Relaxed surfaces of Ag2HgSnTe2Se2 (C2)

Miller indices refer to the conventional cell with roughly a = 14.0 Å, b = 6.3 Å, c = 6.3 Å, beta = 116.1°. A slab's termination, or an adsorbate's site, needn't be the most stable one. Unless it was free, the lattice is the bulk crystal's, which may come from another functional.

A (100) slab (6 Ag, 3 Hg, 6 Se, 3 Sn and 6 Te atoms), relaxed in r2SCAN+rVV10:
24
Lattice="6.1272 0 0 0 6.1156 0 0 0 33.1236" pbc="T T F"
Ag 0.137 6.062 8.34
Te 4.493 1.846 8.39
Se 1.765 4.245 8.621
Hg 3.217 6.097 10.074
Sn 0.127 3.067 10.205
Se 1.414 1.399 11.661
Te 4.656 4.545 11.935
Ag 2.891 2.838 13.218
Ag 5.975 0.315 13.505
Te 1.607 4.755 14.813
Se 4.485 1.72 15.051
Sn 3.208 0.094 16.562
Hg 0.146 3.152 16.562
Se 4.485 4.583 18.073
Te 1.607 1.548 18.31
Ag 5.975 5.988 19.618
Ag 2.891 3.466 19.906
Te 4.656 1.759 21.189
Se 1.414 4.904 21.462
Sn 0.127 3.237 22.918
Hg 3.217 0.206 23.049
Se 1.765 2.058 24.503
Te 4.493 4.457 24.734
Ag 0.137 0.241 24.784

A (001) slab (12 Ag, 6 Hg, 12 Se, 6 Sn and 12 Te atoms), relaxed in r2SCAN+rVV10 with the first 22 atoms held:
48
Lattice="7.5627 0 0 -2.5986 11.2039 0 0 0 30.9759" pbc="T T F"
Te 0.952 1.177 11.967
Te 3.434 6.779 11.967
Hg 3.578 1.604 12.725
Hg -1.503 7.206 12.725
Te -0.055 4.973 13.484
Te 2.427 10.575 13.484
Ag -0.016 0.149 14.308
Ag 2.466 5.751 14.308
Se 3.631 3.44 14.709
Se -1.45 9.042 14.709
Sn 6.006 3.849 15.488
Sn 0.925 9.45 15.488
Se -0.263 1.815 16.267
Se 2.219 7.417 16.267
Ag 2.231 2.504 16.668
Ag 4.713 8.106 16.668
Te 3.348 0.115 17.492
Te 5.83 5.717 17.492
Hg 5.975 0.542 18.251
Hg 0.894 6.144 18.251
Te 2.342 3.911 19.009
Te 4.824 9.513 19.009
Te -0.132 11.16 7.502
Te 5.024 5.725 7.748
Hg 4.176 8.14 8.34
Se 1.317 4.344 8.898
Ag 4.13 1.226 9.077
Se 3.66 10.432 9.148
Ag -0.295 6.306 9.307
Sn -1.342 10.606 9.834
Sn 3.536 4.825 9.975
Se -0.184 8.453 10.721
Se 5.011 2.866 10.753
Ag 0.029 3.684 11.026
Ag 2.343 9.194 11.053
Ag 4.854 4.819 19.938
Ag -0.233 10.386 19.926
Se 6.036 2.421 20.227
Se 0.834 7.975 20.293
Sn 3.304 8.165 20.975
Sn 0.822 3.065 21.163
Ag -0.523 6.315 21.748
Ag 5.093 0.736 21.84
Se 2.351 0.981 21.846
Se 4.485 6.238 22.048
Hg -2.223 10.915 22.657
Te 3.055 9.781 23.332
Te 0.574 4.448 23.401

A (110) slab (12 Ag, 6 Hg, 12 Se, 6 Sn and 12 Te atoms), relaxed in r2SCAN+rVV10 with the first 22 atoms held:
48
Lattice="7.5627 0 0 -2.7692 11.2529 0 0 0 30.9038" pbc="T T F"
Se 2.458 0.577 11.826
Se 4.855 6.203 11.826
Hg 6.18 4.015 12.701
Hg 1.014 9.641 12.701
Te 1.243 4.679 13.264
Te 3.64 10.306 13.264
Ag 2.211 2.186 13.832
Ag 4.608 7.813 13.832
Te 4.732 2.849 14.751
Te -0.434 8.475 14.751
Sn 6.234 0.668 15.477
Sn 1.068 6.295 15.477
Se 1.046 1.356 16.025
Se 3.443 6.982 16.025
Ag 4.843 4.882 16.575
Ag -0.323 10.508 16.575
Se -0.226 5.146 17.328
Se 2.171 10.773 17.328
Hg 1.099 2.958 18.203
Hg 3.496 8.584 18.203
Te 3.725 3.622 18.766
Te -1.441 9.248 18.766
Te 3.935 0.511 7.503
Te -1.227 5.83 7.461
Hg -1.138 10.643 8.197
Te 2.481 4.052 8.808
Ag 1.561 9.52 8.874
Ag -0.195 3.88 9.018
Te 4.375 9.248 9.117
Sn -1.444 7.091 9.787
Sn 3.738 1.952 9.995
Se 6.214 2.252 10.611
Se 0.886 7.879 10.634
Ag 0.07 0.028 10.911
Ag 2.395 5.711 10.928
Ag 4.648 1.082 19.444
Ag -0.728 6.597 19.46
Te 1.921 7.477 20.227
Te -0.328 1.813 20.3
Sn 3.625 5.389 20.92
Sn -1.716 10.738 21.101
Ag -0.039 4.168 21.633
Se 0.854 11.136 21.6
Se 5.855 6.088 21.823
Ag 3.003 9.189 21.931
Hg 3.028 2.154 22.363
Se 2.276 4.429 22.943
Se 4.868 10.109 23.273

A (100) slab (8 Ag, 4 Hg, 8 Se, 4 Sn and 8 Te atoms), relaxed in r2SCAN+rVV10 with the first 10 atoms held:
32
Lattice="6.1272 0 0 0 6.1156 0 0 0 39.3705" pbc="T T F"
Sn 3.239 0.094 16.562
Hg 0.147 3.152 16.562
Se 4.575 4.646 18.041
Te 1.602 1.511 18.25
Ag 2.934 3.426 19.677
Ag 5.998 6.03 19.694
Te 4.666 1.828 21.121
Se 1.511 4.809 21.33
Hg 3.211 0.188 22.809
Sn 0.176 3.246 22.809
Ag 0.183 6.063 8.344
Te 4.539 1.847 8.389
Se 1.813 4.244 8.622
Hg 3.261 6.096 10.075
Sn 0.175 3.062 10.205
Se 1.448 1.383 11.662
Te 4.72 4.557 11.935
Ag 2.938 2.847 13.172
Ag 6.033 0.315 13.548
Te 1.656 4.73 14.817
Se 4.499 1.727 15.041
Se 1.435 1.613 24.33
Te 4.72 4.725 24.553
Ag 2.969 3.025 25.822
Ag 6.002 0.492 26.199
Te 1.656 4.898 27.436
Se 4.512 1.957 27.709
Sn 3.239 0.277 29.166
Hg 0.198 3.36 29.296
Se 4.876 5.212 30.749
Te 1.476 1.492 30.981
Ag 3.247 3.393 31.027
